Relaxed surfaces of Ti2V2C3 (C2/m)

Miller indices refer to the conventional cell with roughly a = 10.0 Å, b = 3.0 Å, c = 5.1 Å, beta = 104.0°. A slab's termination, or an adsorbate's site, needn't be the most stable one. Unless it was free, the lattice is the bulk crystal's, which may come from another functional.

A (31-1) slab (15 C, 10 Ti and 10 V atoms), relaxed in PBEsol:
35
Lattice="5.8994 0 0 2.5909 5.8465 0 0 0 23.5723" pbc="T T F"
C 5.741 2.947 7.428
C 2.605 5.839 7.39
C 2.732 2.874 7.454
Ti 4.321 1.429 7.587
V 1.208 1.57 7.615
Ti 4.161 4.396 7.584
V 7.269 4.256 7.69
V 5.654 2.977 9.502
Ti 0.061 0.017 9.64
C 4.374 1.439 9.643
C 4.211 4.39 9.647
Ti 2.787 2.86 9.694
C 7.123 4.338 9.663
V 5.705 5.739 9.772
V 4.118 4.438 11.625
Ti 4.442 1.463 11.763
C 2.851 2.889 11.786
Ti 7.159 4.315 11.809
C 2.696 5.833 11.787
C 5.597 5.792 11.786
V 1.584 1.34 11.948
V 5.896 0.038 13.8
C 1.491 1.388 13.925
C 4.478 1.44 13.909
Ti 2.915 2.917 13.879
C 7.227 4.339 13.929
Ti 5.641 5.761 13.932
V 5.948 2.801 14.07
V 4.333 1.522 15.883
Ti 1.541 1.382 15.988
V 4.494 4.208 15.957
Ti 7.281 4.349 15.985
C 5.86 2.831 16.144
C 2.97 2.904 16.118
C 5.688 5.786 16.182

A (001) slab (9 C, 6 Ti and 6 V atoms), relaxed in PBEsol:
21
Lattice="2.9987 0 0 1.4993 4.9896 0 0 0 28.0554" pbc="T T F"
V 2.999 2.192 7.465
C 1.499 3.405 7.734
Ti 2.999 4.802 8.462
C 2.999 1.201 9.078
Ti 1.499 2.544 9.809
C 2.999 3.985 10.358
V 2.999 0.216 10.837
V 2.999 3.401 12.284
C 1.499 4.626 12.768
Ti 1.499 1.063 13.371
C 2.999 2.417 14.028
Ti 1.499 3.772 14.684
C 1.499 0.209 15.288
V 2.999 1.433 15.772
V 2.999 4.618 17.218
C 2.999 0.85 17.698
Ti 1.499 2.29 18.246
C 2.999 3.633 18.978
Ti 2.999 0.032 19.594
C 1.499 1.43 20.322
V 2.999 2.643 20.59

A (101) slab (18 C, 12 Ti and 12 V atoms), relaxed in PBEsol:
42
Lattice="2.9987 0 0 0 12.2276 0 0 0 24.8715" pbc="T T F"
C 1.499 1.596 7.324
C 1.499 7.679 7.282
Ti 0 9.318 7.408
C 1.499 10.782 7.359
V 0 2.828 7.462
V 0 6.447 7.505
Ti 0 0.019 7.661
V 1.499 1.788 9.426
C 0 3.122 9.372
Ti 1.499 4.691 9.398
C 0 6.21 9.394
V 1.499 10.59 9.425
Ti 1.499 7.729 9.511
C 0 9.276 9.465
Ti 0 0.114 11.354
C 1.499 1.629 11.412
V 0 6.012 11.416
C 1.499 10.795 11.415
Ti 0 3.129 11.471
C 1.499 4.686 11.466
V 0 9.48 11.471
V 1.499 1.441 13.401
C 0 6.235 13.405
Ti 1.499 7.792 13.401
C 0 0.126 13.457
V 1.499 4.909 13.456
C 0 9.292 13.46
Ti 1.499 10.807 13.518
V 0 0.331 15.447
C 1.499 1.645 15.406
Ti 0 3.192 15.361
V 0 9.133 15.445
C 1.499 4.711 15.477
Ti 0 6.23 15.473
C 1.499 7.798 15.5
Ti 1.499 10.901 17.21
V 1.499 4.473 17.367
V 1.499 8.092 17.41
C 0 0.139 17.512
Ti 1.499 1.602 17.463
C 0 9.324 17.547
C 0 3.242 17.59

A (201) slab (12 C, 8 Ti and 8 V atoms), relaxed in PBEsol:
28
Lattice="2.9987 0 0 1.4993 7.9226 0 0 0 26.2797" pbc="T T F"
V 2.999 0.202 7.462
C 2.999 6.927 7.653
C 2.999 4.043 8.443
Ti 1.499 5.521 8.394
Ti 1.499 2.633 8.808
C 2.999 1.06 9.178
V 2.999 7.702 9.621
V 2.999 4.364 10.484
C 1.499 3.097 10.841
Ti 2.999 1.589 11.225
C 1.499 0.124 11.57
Ti 1.499 6.559 11.897
C 2.999 5.067 12.351
V 1.499 3.809 12.732
V 1.499 0.442 13.547
C 1.499 7.106 13.928
Ti 2.999 5.614 14.383
C 1.499 4.126 14.71
Ti 2.999 2.661 15.054
C 1.499 1.153 15.438
V 1.499 7.809 15.796
V 1.499 4.471 16.659
C 2.999 3.19 17.102
Ti 1.499 1.617 17.472
C 2.999 0.207 17.837
Ti 2.999 6.652 17.885
C 1.499 5.246 18.627
V 2.999 4.048 18.817
